Relaxed structures from a DFT study of these cases:
- an O vacancy with added S near the interface of amorphous SiO2 on amorphous InGaZnO4 (model 2)
- an O vacancy near the interface of amorphous SiO2 on amorphous InGaZnO4 (model 2)

They can include metastable forms and reference structures, such as a clean host or a free molecule. Learned potentials proposed many of the starting structures, and made any amorphous part.

A periodic cell (Ga20In20O149SSi35Zn20, charge +1, net moment 1 μB), relaxed in HSE06:
245
Lattice="11 0 0 0 11 0 0 0 26.7144" pbc="T T T"
O 1.479 6.868 0.019
O 6.901 1.269 0.09
O 3.504 9.066 0.089
Zn 8.891 1.008 0.223
Zn 10.535 3.318 0.533
O 7.162 3.791 0.527
O 6.709 6.829 0.679
Zn 5.743 0.02 0.87
O 6.713 9.378 0.937
O 9.644 10.442 1.069
Ga 2.494 10.515 1.116
Zn 2.858 7.61 1.294
S 9.727 7.471 1.393
Zn 0.486 6.01 1.523
O 9.352 2.31 1.711
Zn 2.239 2.604 1.658
O 4.159 -0.001 1.817
O 4.076 6.224 1.762
O 1.418 9.116 1.75
O 0.789 4.074 1.883
O 8.956 5.352 2.028
O 1.544 0.867 2.073
Zn 10.472 0.779 2.489
In 8.262 9.366 2.456
In 5.842 6.665 2.606
In 7.873 3.433 2.673
O 3.356 3.351 2.955
O 1.59 6.746 2.96
O 6.543 2.069 3.439
In 3.048 5.323 3.394
O 7.458 7.683 3.52
Ga 4.55 10.251 3.509
Ga 1.542 8.508 3.633
O 8.893 10.945 3.589
O 6.84 5.112 3.686
O 3.471 8.776 3.688
O 6.375 10.232 3.735
Ga 8.645 6.048 3.824
In 0.193 3.698 3.878
Zn 4.716 2.44 3.978
Zn 1.892 0.776 4.181
O 0.197 1.705 4.206
O 9.237 4.106 4.345
O 3.829 0.645 4.478
Ga 7.281 0.752 4.535
O 4.551 6.382 4.463
O 0.881 10.006 4.562
O 9.985 6.865 4.688
O 1.609 4.685 5.106
Zn 10.07 0.171 5.181
Zn 6.877 8.685 5.218
Ga 5.801 5.194 5.355
O 4.528 3.78 5.468
O 1.772 7.814 5.535
Ga 3.703 7.808 5.476
O 8.622 1.424 5.683
O 5.016 9.096 5.943
O 8.302 9.631 6.14
O 6.165 0.999 6.249
Ga 2.805 3.666 6.189
In 0.215 6.413 6.234
O 6.639 6.761 6.212
O 2.451 1.845 6.347
In 9.07 3.301 6.429
O 7.061 4.242 6.426
Ga 1.096 9.517 6.442
In 4.253 0.179 6.538
O 0.04 0.034 6.885
O 3.92 6.77 7.041
O 9.544 5.287 7.196
Zn 7.894 0.421 7.339
Zn 6.241 2.705 7.348
O 2.696 9.916 7.257
Ga 0.937 1.527 7.429
O 10.949 3.066 7.368
Ga 7.747 5.818 7.374
Zn 5.524 7.782 7.522
O 10.887 8.388 7.478
Ga 9.054 8.866 7.606
O 2.866 4.184 7.925
O 8.092 2.305 8.163
O 1.054 6.123 8.21
Ga 2.964 6.027 8.395
O 8.242 7.416 8.371
O 4.421 0.655 8.607
Zn 10.983 4.519 8.692
O 8.388 10.145 8.813
Zn 3.343 2.559 8.909
O 5.421 3.095 9.033
O 1.669 1.491 9.11
O 7.19 5.282 9.102
O 5.43 8.796 9.065
In 3.547 9.745 9.18
Ga 0.657 7.873 9.27
O 2.564 7.782 9.553
O 4.191 5.821 9.814
Ga 8.612 2.722 9.862
Ga 5.652 4.684 9.947
Ga 8.719 6.208 9.85
O 0.5 9.618 10.074
Zn 9.817 10.595 10.084
O 9.973 1.532 10.195
O 9.496 4.41 10.173
O 10.324 7.113 10.261
In 7.02 8.974 10.34
In 5.278 1.37 10.445
Ga 0.7 2.006 10.558
O 3.719 2.682 10.874
O 1.05 3.819 10.873
O 7.357 2.17 11.124
O 3.486 10.595 11.066
Ga 3.706 7.1 11.16
O 7.873 7.154 11.202
O 6.094 10.662 11.312
O 8.707 9.752 11.557
Ga 2.739 3.924 11.702
O 5.919 4.774 11.771
In 1.575 10.132 11.769
Zn 10.586 4.689 11.946
O 5.306 7.895 11.883
O 0.936 1.12 12.132
O 3.006 5.694 12.253
In 9.649 7.968 12.28
O 2.71 8.279 12.284
In 7.612 0.413 12.472
Zn 6.916 3.409 12.694
In 6.687 6.439 12.794
In 4.389 9.66 12.762
O 10.777 6.331 12.851
Zn 1.46 7.073 13.196
O 0.317 9.07 13.316
O 6.194 1.842 13.5
O 2.598 3.446 13.47
O 10.341 3.461 13.616
O 8.082 4.736 13.562
O 2.452 10.486 13.81
O 8.976 0.686 13.876
In 0.958 2.127 13.915
O 8.159 7.588 13.852
O 5.605 10.485 14.177
In 3.476 5.108 14.282
O 5.285 6.244 14.43
Si 1.147 9.863 14.501
Si 9.178 4.087 14.589
Si 5.62 0.991 14.762
O 0.176 0.074 15.008
O 2.185 6.529 15.079
O 4.171 1.546 15.231
Si 9.538 10.962 15.166
O 8.322 3.006 15.441
Si 8.176 8.099 15.385
O 9.009 9.466 15.369
O 4.04 8.251 15.645
Si 5.31 7.251 15.733
O 1.657 2.463 15.752
O 9.872 4.999 15.754
O 6.614 8.158 15.831
O 1.452 8.93 15.775
O 6.608 1.131 16.049
Si 3.185 2.422 16.137
Si 2.534 7.78 16.065
O 3.888 3.997 16.155
O 9.195 0.762 16.515
Si 7.995 1.834 16.495
O 8.86 7.203 16.518
O 5.098 6.229 16.97
Si 9.421 5.813 17.08
Si 4.669 4.745 17.425
O 2.553 7.491 17.636
O 3.21 1.961 17.671
O 5.947 3.897 17.822
O 8.283 5.036 17.922
O 7.974 2.395 18.004
O 10.595 6.155 18.138
O 0.793 0.764 18.371
Si 7.416 3.813 18.497
O 3.667 4.809 18.662
Si 2.051 1.758 18.766
Si 2.593 7.891 19.199
O 9.908 9.75 19.189
O 1.412 3.158 19.256
O 3.004 9.429 19.447
Si 10.882 0.034 19.506
Si 10.877 6.525 19.692
O 1.154 7.498 19.789
O 2.916 1.06 19.947
O 3.667 7.021 20.015
O 7.355 3.836 20.103
Si 3.801 5.43 20.155
O 9.928 1.115 20.27
O 9.707 7.409 20.396
O 0.123 5.123 20.485
Si 9.308 8.97 20.521
Si 2.568 10.588 20.495
Si 1.258 3.975 20.64
O 0.97 10.506 20.598
O 5.242 5.202 20.772
O 7.713 9.014 20.862
O 2.645 4.726 21.025
Si 6.508 4.42 21.344
Si 9.364 0.572 21.692
O 7.742 0.504 21.77
O 0.971 2.869 21.786
O 9.807 9.97 21.757
O 3.201 10.467 21.948
Si 7.244 9.973 22.109
O 5.936 3.211 22.248
O 7.393 5.465 22.165
O 5.658 9.773 22.223
O 9.979 1.501 22.858
Si 4.44 10.53 22.947
Si 0.401 2.223 23.132
O 4.991 0.995 23.329
O 8.822 7.404 23.346
O 9.629 5.001 23.402
Si 8.264 5.884 23.445
Si 5.361 2.533 23.565
O 7.848 9.738 23.609
O 1.303 1.149 23.973
O 3.961 3.188 24.121
O 0.388 3.392 24.241
Si 8.842 8.683 24.331
O 3.909 9.844 24.304
O 0.96 5.906 24.37
Si 10.756 4.834 24.51
O 6.47 2.749 24.741
O 7.477 5.623 24.803
O 3.192 7.303 24.809
O 10.284 9.191 24.809
Si 3.99 8.62 25.332
Si 2.15 6.226 25.413
O 5.556 8.261 25.452
Si 1.132 1.207 25.589
Si 3.47 3.353 25.64
O 8.116 8.257 25.733
O 2.894 4.833 25.849
O 10.163 4.824 26.047
O 10.688 1.668 26.153
O 2.292 2.301 26.187
O 1.501 10.759 26.222
Si 6.322 2.739 26.351
Si 6.73 8.194 26.524
O 4.711 2.941 26.631
In 8.218 5.551 26.676
In 10.997 9.217 26.71

A periodic cell (Ga20In20O149SSi35Zn20, charge +1, net moment 1 μB), relaxed in HSE06:
245
Lattice="11 0 0 0 11 0 0 0 26.7144" pbc="T T T"
O 6.899 1.323 0.087
O 3.511 9.089 0.087
Zn 8.963 1.018 0.196
O 7.175 3.82 0.525
Zn 10.576 3.433 0.611
O 6.718 6.838 0.679
Zn 5.761 0.037 0.815
O 6.705 9.384 0.935
O 9.731 10.421 1.01
Ga 2.532 10.557 1.126
Zn 2.741 7.568 1.222
S 9.671 7.559 1.295
O 9.391 2.297 1.703
Zn 2.208 2.65 1.703
O 4.05 6.255 1.722
O 4.205 0.027 1.818
O 1.467 9.184 1.794
O 8.985 5.311 2.029
O 1.585 0.898 2.12
O 0.766 4.149 2.069
Zn 0.013 6.092 2.387
In 8.279 9.347 2.414
Zn 10.522 0.74 2.454
In 7.857 3.361 2.621
In 5.813 6.657 2.586
O 1.667 6.842 2.943
O 3.401 3.352 2.963
In 3.013 5.312 3.314
O 6.547 2.008 3.438
O 7.486 7.611 3.538
Ga 4.593 10.269 3.487
Ga 1.651 8.596 3.629
O 8.911 10.914 3.554
O 6.783 5.054 3.651
O 3.545 8.791 3.748
Ga 8.543 5.942 3.818
O 6.405 10.173 3.765
Zn 4.735 2.417 3.989
In 0.126 3.617 4.001
O 0.168 1.63 4.238
Zn 1.918 0.808 4.26
O 9.126 3.981 4.351
O 4.526 6.329 4.448
O 10.217 6.472 4.36
O 3.87 0.626 4.506
Ga 7.313 0.704 4.525
O 0.917 10.008 4.604
O 1.599 4.672 5.125
Zn 10.074 0.092 5.178
Zn 6.887 8.65 5.213
Ga 5.773 5.155 5.349
O 4.547 3.711 5.52
O 1.794 7.796 5.542
Ga 3.728 7.765 5.485
O 8.633 1.344 5.705
O 5.052 9.038 5.999
O 8.378 9.538 6.085
Ga 2.803 3.637 6.182
In 0.281 6.356 6.168
O 6.647 6.719 6.185
O 6.189 0.95 6.266
O 2.379 1.828 6.284
In 9.017 3.253 6.428
O 7.042 4.213 6.433
In 4.304 0.092 6.542
Ga 1.109 9.491 6.465
O 0.025 10.986 6.92
O 3.944 6.706 7.041
O 9.55 5.306 7.079
Zn 7.9 0.396 7.349
Zn 6.2 2.674 7.336
O 10.907 3.046 7.346
O 2.713 9.884 7.268
Ga 0.904 1.506 7.414
Ga 7.749 5.788 7.36
O 10.892 8.325 7.445
Zn 5.542 7.727 7.54
Ga 9.068 8.829 7.601
O 2.853 4.14 7.926
O 8.069 2.287 8.166
O 1.06 6.087 8.193
Ga 2.968 5.983 8.395
O 8.237 7.385 8.361
O 4.418 0.632 8.603
Zn 10.97 4.504 8.655
O 8.387 10.114 8.789
Zn 3.337 2.522 8.91
O 5.416 3.071 9.038
O 1.651 1.483 9.09
O 7.197 5.252 9.092
O 5.429 8.76 9.074
In 3.55 9.715 9.188
Ga 0.66 7.832 9.253
O 2.565 7.746 9.546
O 4.194 5.792 9.815
Ga 8.714 6.19 9.847
Ga 8.609 2.704 9.857
Ga 5.658 4.66 9.945
O 0.5 9.587 10.048
O 9.505 4.392 10.141
Zn 9.818 10.572 10.063
O 9.969 1.51 10.178
O 10.319 7.094 10.248
In 5.28 1.355 10.444
In 7.01 8.954 10.351
Ga 0.695 1.989 10.55
O 3.707 2.647 10.875
O 1.05 3.796 10.881
O 7.361 2.157 11.127
O 3.479 10.569 11.066
Ga 3.704 7.076 11.159
O 7.87 7.133 11.199
O 6.091 10.649 11.307
O 8.703 9.737 11.54
Ga 2.74 3.899 11.702
O 5.927 4.756 11.766
In 1.563 10.11 11.753
Zn 10.593 4.671 11.941
O 5.301 7.879 11.884
O 0.927 1.099 12.124
O 3.006 5.67 12.251
In 9.646 7.954 12.273
O 2.7 8.255 12.276
In 7.604 0.397 12.472
Zn 6.921 3.394 12.7
O 10.772 6.316 12.84
In 6.687 6.421 12.796
In 4.371 9.639 12.772
Zn 1.458 7.049 13.192
O 0.304 9.063 13.298
O 6.184 1.832 13.497
O 2.601 3.423 13.469
O 10.342 3.45 13.618
O 8.084 4.726 13.562
O 8.156 7.584 13.844
O 2.443 10.469 13.799
O 8.967 0.672 13.873
In 0.958 2.108 13.911
O 5.6 10.475 14.169
In 3.472 5.087 14.284
O 5.28 6.229 14.42
Si 1.135 9.85 14.487
Si 9.179 4.078 14.593
Si 5.614 0.98 14.762
O 0.169 0.063 14.999
O 2.178 6.51 15.076
O 4.166 1.529 15.24
Si 9.53 10.953 15.166
O 8.317 2.998 15.442
Si 8.166 8.092 15.379
O 9.006 9.456 15.371
O 4.028 8.239 15.619
O 1.655 2.448 15.748
Si 5.302 7.244 15.719
O 9.868 4.992 15.76
O 6.6 8.159 15.809
O 1.434 8.909 15.754
O 6.607 1.119 16.044
Si 3.181 2.411 16.143
Si 2.525 7.769 16.053
O 3.888 3.986 16.152
O 9.191 0.758 16.513
Si 7.989 1.827 16.498
O 8.832 7.187 16.513
O 5.095 6.224 16.957
Si 9.407 5.806 17.085
Si 4.661 4.745 17.423
O 2.549 7.504 17.626
O 3.202 1.967 17.681
O 5.933 3.894 17.835
O 8.274 5.022 17.926
O 7.957 2.386 18.007
O 10.573 6.168 18.143
O 0.781 0.788 18.373
Si 7.403 3.804 18.509
O 3.646 4.832 18.645
Si 2.04 1.776 18.778
Si 2.577 7.919 19.187
O 9.878 9.787 19.191
O 1.409 3.184 19.256
O 2.996 9.454 19.432
Si 10.869 0.057 19.507
Si 10.86 6.554 19.695
O 1.131 7.537 19.768
O 2.897 1.077 19.965
O 3.645 7.048 20.006
O 7.345 3.831 20.115
Si 3.796 5.459 20.137
O 9.942 1.149 20.286
O 9.687 7.442 20.393
O 0.13 5.157 20.491
Si 9.287 9.005 20.528
Si 2.552 10.597 20.497
Si 1.263 4.003 20.641
O 0.956 10.504 20.585
O 5.256 5.252 20.712
O 7.693 9.071 20.872
O 2.656 4.746 21.02
Si 6.494 4.462 21.335
Si 9.387 0.604 21.712
O 7.766 0.566 21.793
O 0.987 2.891 21.782
O 9.803 9.995 21.763
O 3.165 10.454 21.958
O 7.381 5.511 22.147
Si 7.238 10.043 22.117
O 5.647 9.91 22.221
O 5.874 3.296 22.259
O 10.023 1.513 22.881
Si 4.403 10.614 22.952
Si 0.434 2.262 23.145
O 4.844 1.121 23.307
O 8.815 7.433 23.339
O 9.598 5.012 23.396
Si 8.247 5.916 23.438
Si 5.28 2.636 23.578
O 7.83 9.77 23.612
O 1.351 1.219 24.009
O 3.924 3.356 24.165
O 0.411 3.451 24.226
O 0.911 5.976 24.316
Si 8.837 8.717 24.322
O 3.945 9.925 24.331
Si 10.739 4.873 24.497
O 6.418 2.781 24.737
O 3.191 7.373 24.729
O 7.455 5.656 24.794
O 10.275 9.237 24.782
Si 3.991 8.664 25.321
Si 2.071 6.384 25.361
O 5.549 8.268 25.446
Si 1.168 1.296 25.624
Si 3.437 3.524 25.688
O 8.105 8.283 25.719
O 2.793 4.989 25.901
O 10.151 4.842 26.031
O 10.729 1.766 26.185
O 2.293 2.424 26.237
O 1.549 10.842 26.242
Si 6.299 2.792 26.348
Si 6.724 8.2 26.514
O 4.704 3.095 26.648
O 1.367 7.194 26.567
In 0.146 9.148 26.622
In 8.235 5.569 26.656

A periodic cell (Ga20In20O149SSi35Zn20), relaxed in HSE06:
245
Lattice="11 0 0 0 11 0 0 0 26.7144" pbc="T T T"
O 6.886 1.262 0.037
O 3.455 9.109 0.011
In 8.299 5.572 0.074
O 1.564 6.725 0.069
Zn 8.858 1.087 0.2
O 7.148 3.783 0.49
Zn 10.543 3.329 0.585
O 6.744 6.844 0.7
Zn 5.755 0.028 0.876
O 6.677 9.364 0.971
O 9.615 10.545 1.038
S 9.802 7.557 1.107
Ga 2.475 10.511 1.088
Zn 2.842 7.649 1.258
Zn 0.432 6.055 1.569
O 9.362 2.297 1.731
Zn 2.255 2.627 1.685
O 4.079 6.307 1.789
O 1.508 9.115 1.81
O 4.156 10.98 1.805
O 0.814 4.084 1.917
O 1.551 0.888 2.04
O 8.92 5.168 2.096
In 8.361 9.302 2.371
Zn 10.454 0.778 2.475
In 5.862 6.678 2.621
In 7.863 3.428 2.666
O 3.416 3.389 2.937
O 1.541 6.732 3.027
O 6.551 2.046 3.432
In 3.039 5.351 3.379
O 7.509 7.675 3.498
Ga 4.544 10.261 3.502
Ga 1.578 8.514 3.639
O 8.9 10.873 3.591
O 6.81 5.114 3.727
Ga 8.662 5.998 3.788
O 3.494 8.784 3.775
O 6.354 10.215 3.776
In 0.17 3.689 3.885
Zn 4.734 2.449 3.991
Zn 1.888 0.742 4.129
O 0.209 1.686 4.203
O 9.244 4.071 4.439
O 3.814 0.659 4.472
Ga 7.3 0.716 4.508
O 4.535 6.372 4.498
O 0.89 9.997 4.583
O 9.976 6.839 4.684
O 1.605 4.661 5.13
Zn 10.085 0.159 5.172
Zn 6.89 8.686 5.187
Ga 5.801 5.196 5.371
O 4.548 3.754 5.514
Ga 3.717 7.81 5.511
O 1.779 7.812 5.58
O 8.62 1.39 5.679
O 5.036 9.092 6.006
Ga 2.813 3.658 6.202
In 0.23 6.394 6.209
O 6.651 6.766 6.226
O 8.289 9.62 6.167
O 6.155 1.003 6.26
O 2.479 1.839 6.408
In 9.064 3.278 6.442
In 4.249 0.177 6.534
O 7.062 4.244 6.459
Ga 1.101 9.506 6.454
O 0.039 0.023 6.9
O 3.938 6.773 7.082
O 9.555 5.288 7.234
Zn 7.872 0.4 7.32
Zn 6.221 2.703 7.34
O 2.693 9.924 7.281
Ga 0.943 1.51 7.445
O 10.936 3.038 7.402
Ga 7.754 5.814 7.382
Zn 5.554 7.793 7.536
O 10.885 8.383 7.501
Ga 9.057 8.857 7.615
O 2.863 4.177 7.945
O 8.086 2.286 8.17
O 1.062 6.126 8.219
Ga 2.968 6.014 8.409
O 8.237 7.419 8.399
O 4.433 0.642 8.623
Zn 10.968 4.531 8.669
O 8.389 10.14 8.831
Zn 3.342 2.541 8.911
O 5.425 3.089 9.046
O 1.667 1.474 9.137
O 7.193 5.279 9.122
O 5.43 8.766 9.112
In 3.56 9.736 9.186
Ga 0.659 7.859 9.273
O 2.568 7.781 9.584
O 4.178 5.8 9.845
Ga 8.617 2.721 9.856
Ga 8.722 6.203 9.86
Ga 5.652 4.679 9.956
O 0.502 9.602 10.097
Zn 9.836 10.596 10.074
O 9.97 1.531 10.229
O 9.501 4.405 10.187
O 10.333 7.099 10.281
In 7.053 8.984 10.329
In 5.286 1.362 10.446
Ga 0.7 2.009 10.573
O 3.723 2.67 10.887
O 1.062 3.813 10.91
O 7.364 2.175 11.129
O 3.498 10.587 11.08
Ga 3.701 7.104 11.171
O 7.881 7.158 11.215
O 6.112 10.659 11.329
O 8.73 9.756 11.567
Ga 2.758 3.924 11.711
O 5.915 4.774 11.786
In 1.586 10.129 11.78
Zn 10.595 4.699 11.944
O 5.299 7.882 11.915
O 0.939 1.115 12.147
O 2.999 5.698 12.271
In 9.659 7.968 12.283
O 2.712 8.283 12.311
In 7.648 0.427 12.456
Zn 6.919 3.409 12.695
In 6.689 6.443 12.798
In 4.407 9.66 12.767
O 10.778 6.33 12.875
Zn 1.46 7.078 13.212
O 0.318 9.071 13.339
O 6.218 1.834 13.506
O 2.626 3.445 13.485
O 10.348 3.457 13.621
O 8.086 4.736 13.566
O 2.452 10.497 13.828
O 8.978 0.7 13.893
In 0.976 2.134 13.916
O 8.161 7.597 13.861
O 5.598 10.481 14.206
In 3.486 5.122 14.287
O 5.298 6.246 14.451
Si 1.151 9.869 14.516
Si 9.185 4.088 14.587
Si 5.633 0.992 14.767
O 0.178 0.077 15.03
O 2.193 6.534 15.103
O 4.185 1.565 15.221
Si 9.54 10.975 15.181
Si 8.182 8.109 15.392
O 9.003 9.482 15.385
O 8.327 3.02 15.457
O 9.885 5.005 15.745
O 4.049 8.256 15.666
O 1.668 2.477 15.757
Si 5.319 7.257 15.75
O 1.461 8.938 15.793
O 6.624 8.161 15.853
O 6.611 1.145 16.063
Si 3.201 2.437 16.129
Si 2.542 7.787 16.084
O 3.906 4.009 16.161
O 9.196 0.776 16.531
Si 7.996 1.849 16.51
O 8.881 7.214 16.518
O 5.105 6.24 16.992
Si 9.439 5.819 17.069
Si 4.676 4.755 17.438
O 3.229 1.963 17.659
O 2.56 7.503 17.658
O 5.956 3.916 17.849
O 8.298 5.051 17.914
O 7.975 2.415 18.019
O 10.623 6.149 18.117
O 0.803 0.758 18.316
Si 7.429 3.839 18.513
Si 2.048 1.758 18.731
O 3.664 4.81 18.666
O 9.917 9.733 19.106
O 1.403 3.159 19.212
Si 2.592 7.888 19.225
Si 10.871 0.028 19.437
O 3.006 9.421 19.487
Si 10.875 6.516 19.679
O 1.148 7.491 19.803
O 2.898 1.062 19.921
O 3.657 7.006 20.04
O 7.388 3.897 20.118
O 9.905 1.11 20.176
Si 3.792 5.413 20.168
O 9.685 7.402 20.343
Si 9.281 8.966 20.43
O 0.11 5.109 20.465
Si 2.535 10.603 20.495
Si 1.241 3.952 20.612
O 0.938 10.511 20.553
O 7.674 9.018 20.704
O 5.23 5.184 20.787
O 2.626 4.697 21.016
Si 6.505 4.417 21.369
O 7.691 0.511 21.602
Si 9.313 0.572 21.592
O 0.942 2.818 21.723
O 9.747 9.969 21.668
Si 7.159 9.986 21.928
O 5.566 9.794 21.972
O 3.12 10.538 21.971
O 5.935 3.154 22.195
O 7.329 5.447 22.261
O 9.916 1.497 22.767
Si 4.436 10.509 22.872
Si 0.345 2.198 23.077
O 5.073 0.925 23.303
O 8.741 7.455 23.322
O 9.617 5.068 23.407
O 7.684 9.754 23.448
Si 5.383 2.479 23.527
Si 8.239 5.923 23.507
O 1.226 1.123 23.935
O 3.955 3.082 24.056
O 0.343 3.386 24.153
Si 8.721 8.788 24.238
O 3.973 9.765 24.211
O 0.957 5.881 24.384
Si 10.74 4.823 24.507
O 10.14 9.402 24.644
O 6.48 2.761 24.695
O 3.151 7.287 24.777
O 7.53 5.691 24.904
Si 3.971 8.588 25.296
Si 2.169 6.171 25.413
O 5.508 8.172 25.489
Si 1.084 1.216 25.556
Si 3.473 3.287 25.576
O 2.961 4.784 25.75
O 8.032 8.445 25.674
O 10.176 4.766 26.039
O 10.66 1.713 26.121
O 2.275 2.274 26.128
O 1.43 10.76 26.201
Si 6.323 2.743 26.31
Si 6.709 8.198 26.532
O 4.704 2.886 26.575
In 10.845 9.329 26.563

A periodic cell (Ga20In20O150Si35Zn20), relaxed in r2SCAN:
245
Lattice="11 0 0 0 11 0 0 0 26.7144" pbc="T T T"
O 4.706 3.143 0.023
O 1.221 6.99 0.122
O 3.543 9.119 0.136
In 0.091 9.239 0.06
O 6.896 1.377 0.24
Zn 8.875 1.105 0.268
Zn 10.604 3.342 0.523
O 7.195 3.892 0.584
O 6.636 6.917 0.772
O 6.831 9.55 0.797
O 9.664 10.484 0.967
Ga 2.605 10.564 1.096
Zn 5.877 0.167 1.306
Zn 2.946 7.724 1.445
Zn 0.205 5.943 1.526
O 9.394 2.416 1.722
Zn 2.362 2.555 1.708
O 3.838 6.05 1.717
O 1.454 9.149 1.721
O 4.112 0.252 1.857
O 0.889 4.044 1.871
O 9.196 5.616 1.926
O 1.485 0.859 2.03
In 8.288 9.569 2.41
Zn 10.497 0.874 2.467
In 5.573 6.85 2.645
O 9.959 8.179 2.61
In 7.987 3.688 2.765
O 4.209 8.503 2.835
O 1.158 6.655 3.113
O 3.209 3.278 3.231
Ga 0.68 8.444 3.3
In 2.844 5.35 3.383
Ga 8.899 6.788 3.396
O 7.375 7.898 3.412
O 6.454 10.564 3.395
O 9 0.119 3.55
O 6.618 2.28 3.497
O 6.693 5.223 3.491
Ga 4.661 10.078 3.585
In 0.305 3.546 3.858
Zn 1.942 0.598 4.023
Zn 4.755 2.389 3.962
O 0.341 1.579 4.33
O 3.811 0.527 4.431
O 9.398 3.939 4.376
Ga 7.36 0.887 4.476
O 0.867 9.809 4.516
O 4.368 6.251 4.57
O 9.507 6.725 5.138
Zn 10.116 0.115 5.192
O 1.627 4.637 5.194
Ga 5.888 5.156 5.2
Zn 6.834 8.622 5.265
O 4.892 9.166 5.414
O 4.737 3.65 5.636
O 1.911 7.668 5.686
Ga 3.797 7.657 5.727
O 8.678 1.333 5.756
O 6.61 6.789 6.027
O 8.303 9.611 6.034
O 6.181 1.013 6.173
Ga 2.936 3.625 6.179
In 0.383 6.275 6.225
O 7.303 4.351 6.254
In 9.188 3.209 6.439
Ga 1.206 9.367 6.392
In 4.258 0.216 6.497
O 2.622 1.811 6.492
Ga 8.293 6.042 6.497
O 0.168 10.907 6.839
Zn 6.232 2.889 7.195
O 9.809 5.157 7.212
O 2.816 9.808 7.201
Zn 7.789 0.403 7.319
O 4.133 6.779 7.301
Ga 1.025 1.401 7.428
O 10.926 8.316 7.431
O 10.997 2.899 7.506
Ga 9.106 8.868 7.494
O 2.879 4.157 7.915
Zn 5.981 7.008 7.99
O 8.332 7.27 8.005
O 8.007 2.308 8.121
O 1.121 6.092 8.297
Ga 2.984 5.967 8.455
O 4.518 0.542 8.591
Zn 0.074 4.439 8.748
O 8.39 10.086 8.735
Zn 3.349 2.482 8.831
O 5.592 8.675 8.899
O 5.421 3.063 8.963
O 6.837 5.545 9.04
O 1.723 1.335 9.138
In 3.713 9.598 9.108
Ga 0.632 7.803 9.235
Ga 8.573 6.158 9.599
O 2.572 7.792 9.627
Ga 8.551 2.682 9.81
Ga 5.566 4.609 9.971
O 4.022 5.663 9.968
Zn 9.782 10.575 10.024
O 9.328 4.399 10.114
O 10.222 7.03 10.124
O 0.392 9.509 10.094
O 9.925 1.503 10.151
In 6.983 8.995 10.346
In 5.267 1.351 10.406
Ga 0.669 1.959 10.478
O 0.97 3.809 10.748
O 3.692 2.685 10.805
O 3.503 10.509 11.002
O 7.316 2.146 11.112
O 7.845 7.138 11.066
Ga 3.619 7.09 11.204
O 6.055 10.646 11.345
O 8.678 9.761 11.519
Ga 2.687 3.945 11.594
In 1.579 10.096 11.68
O 5.854 4.709 11.801
Zn 10.463 4.683 11.842
O 5.265 7.875 11.84
O 0.891 1.079 12.058
In 9.645 7.935 12.109
O 2.855 5.693 12.273
O 2.685 8.268 12.377
In 7.604 0.409 12.465
Zn 6.911 3.386 12.702
In 6.683 6.417 12.698
O 10.73 6.3 12.778
In 4.366 9.657 12.771
Zn 1.397 7.031 13.209
O 0.274 9.067 13.258
O 2.595 3.374 13.36
O 6.172 1.834 13.509
O 8.088 4.731 13.522
O 10.346 3.461 13.57
O 8.152 7.584 13.747
O 8.989 0.73 13.847
In 0.954 2.078 13.842
O 2.417 10.534 13.766
In 3.445 5.038 14.227
O 5.598 10.464 14.202
O 5.264 6.184 14.359
Si 1.123 9.85 14.43
Si 9.187 4.079 14.554
Si 5.602 0.978 14.771
O 0.163 0.052 14.993
O 2.15 6.455 15.085
Si 9.524 10.963 15.13
O 4.141 1.509 15.242
Si 8.158 8.084 15.283
O 8.95 9.477 15.303
O 8.31 3.005 15.408
Si 5.291 7.203 15.649
O 4.02 8.208 15.564
O 1.622 2.477 15.695
O 6.594 8.114 15.737
O 1.439 8.895 15.693
O 9.867 4.977 15.751
Si 2.515 7.745 16.011
O 6.591 1.143 16.06
Si 3.14 2.401 16.118
O 3.863 3.967 16.133
O 8.851 7.2 16.432
O 9.182 0.755 16.491
Si 7.992 1.841 16.476
O 5.088 6.204 16.915
Si 9.385 5.821 17.052
Si 4.647 4.73 17.392
O 2.548 7.517 17.598
O 3.134 1.948 17.658
O 5.914 3.87 17.819
O 8.227 5.063 17.901
O 7.99 2.415 17.986
O 10.526 6.192 18.146
O 0.722 0.782 18.428
Si 7.39 3.815 18.489
O 3.641 4.817 18.631
Si 2 1.77 18.782
Si 2.58 7.913 19.162
O 1.379 3.183 19.262
O 9.859 9.774 19.309
O 2.983 9.454 19.423
Si 10.851 0.05 19.596
Si 10.849 6.551 19.697
O 1.137 7.518 19.755
O 2.885 1.085 19.96
O 3.662 7.041 19.974
O 7.32 3.811 20.1
Si 3.791 5.447 20.123
O 9.923 1.124 20.406
O 0.102 5.148 20.489
O 9.709 7.423 20.47
Si 2.573 10.598 20.504
Si 1.243 4.004 20.647
O 0.976 10.504 20.646
O 5.231 5.202 20.743
Si 9.313 8.981 20.661
O 2.634 4.761 21.008
O 7.731 9.023 21.062
Si 6.487 4.418 21.35
O 0.974 2.905 21.804
Si 9.416 0.578 21.854
O 9.858 9.969 21.896
O 3.258 10.458 21.93
O 7.8 0.506 22.013
O 7.399 5.475 22.135
O 5.912 3.26 22.321
Si 7.287 9.974 22.329
O 5.699 9.837 22.412
O 10.055 1.53 22.986
Si 4.416 10.588 23.023
Si 0.473 2.293 23.198
O 4.864 1.093 23.385
O 9.602 4.935 23.421
O 8.834 7.346 23.405
Si 8.238 5.83 23.46
Si 5.315 2.613 23.66
O 7.892 9.666 23.822
O 1.414 1.235 24.01
O 3.955 3.349 24.222
O 0.486 3.494 24.275
O 3.852 9.861 24.338
O 0.874 6.041 24.419
Si 10.742 4.888 24.54
Si 8.898 8.564 24.463
O 6.429 2.755 24.838
O 7.416 5.562 24.795
O 10.36 9.031 24.9
O 3.122 7.353 24.971
O 5.59 8.291 25.439
Si 4.006 8.659 25.39
Si 2.003 6.336 25.549
Si 1.196 1.251 25.631
Si 3.444 3.492 25.746
O 8.216 8.033 25.887
O 2.712 4.91 25.954
O 10.73 1.714 26.135
O 10.137 4.884 26.075
O 1.56 10.787 26.216
O 2.342 2.339 26.264
Si 6.311 2.827 26.464
Si 6.733 8.251 26.569
In 8.151 5.638 26.697
